Relaxed crystal structures

LiAgGaF5 (C2/c), relaxed in r2SCAN:
{"group": "C2/c", "cell": {"a": 6.574, "b": 9.115, "c": 7.3, "beta": 112.83}, "sites": [["Li", "4e", 0, 0.3121, 0.25], ["Ag", "4e", 0, 0.6597, 0.25], ["Ga", "4a", 0, 0, 0], ["F", "4e", 0, 0.9337, 0.25], ["F", "8f", 0.1, 0.1886, 0.1013], ["F", "8f", 0.207, 0.4386, 0.4228]]}

LiAgO2 (P21/c), relaxed in r2SCAN:
{"group": "P2_1/c", "cell": {"a": 4.733, "b": 3.623, "c": 5.313, "beta": 98.93}, "sites": [["Li", "2a", 0, 0, 0], ["Ag", "2d", 0.5, 0, 0.5], ["O", "4e", 0.2538, 0.182, 0.747]]}

LiAgO (I4/mmm), relaxed in r2SCAN:
{"group": "I4/mmm", "cell": {"a": 9.176, "c": 3.757}, "sites": [["Li", "8i", 0.3644, 0, 0], ["Ag", "8h", 0.3386, 0.3386, 0], ["O", "8j", 0.1778, 0.5, 0]]}

LiAgF2 (R-3m), relaxed in r2SCAN:
{"group": "R-3m", "cell": {"a": 2.962, "c": 18.706}, "sites": [["Li", "3a", 0, 0, 0], ["Ag", "3b", 0, 0, 0.5], ["F", "6c", 0, 0, 0.39]]}

LiAgF2 (C2/m), relaxed in r2SCAN:
{"group": "C2/m", "cell": {"a": 5.1, "b": 2.966, "c": 5.985, "beta": 88.34}, "sites": [["Li", "2a", 0, 0, 0], ["Ag", "2d", 0, 0.5, 0.5], ["F", "4i", 0.3281, 0, 0.1805]]}

Li2AgP (P63/mmc), relaxed in r2SCAN:
{"group": "P6_3/mmc", "cell": {"a": 4.34, "c": 7.632}, "sites": [["Li", "4f", "1/3", "2/3", 0.5815], ["Ag", "2b", 0, 0, 0.25], ["P", "2c", "1/3", "2/3", 0.25]]}

Li2AgAsS4 (I-42m), relaxed in r2SCAN:
{"group": "I-42m", "cell": {"a": 5.655, "c": 10.421}, "sites": [["Li", "4d", 0, 0.5, 0.25], ["Ag", "2a", 0, 0, 0], ["As", "2b", 0, 0, 0.5], ["S", "8i", 0.2202, 0.2202, 0.3761]]}

LiAgF4 (C2/c), relaxed in r2SCAN:
{"group": "C2/c", "cell": {"a": 10.861, "b": 5.887, "c": 4.871, "beta": 112.76}, "sites": [["Li", "4e", 0, 0.1692, 0.25], ["Ag", "4c", 0.25, 0.25, 0], ["F", "8f", 0.1087, 0.1034, 0.6751], ["F", "8f", 0.1304, 0.3655, 0.1731]]}

Li3AgSe2 (Ibam), relaxed in r2SCAN:
{"group": "Ibam", "cell": {"a": 6.165, "b": 12.195, "c": 6.303}, "sites": [["Li", "4a", 0, 0, 0.25], ["Li", "8g", 0, 0.2679, 0.25], ["Ag", "4d", 0.5, 0, 0], ["Se", "8j", 0.2107, 0.1397, 0]]}

LiAgI2 (P3m1), relaxed in r2SCAN:
{"group": "P3m1", "cell": {"a": 4.608, "c": 7.468}, "sites": [["Li", "1a", 0, 0, 0], ["Ag", "1b", "1/3", "2/3", 0.4899], ["I", "1a", 0, 0, 0.6266], ["I", "1b", "1/3", "2/3", 0.1096]]}
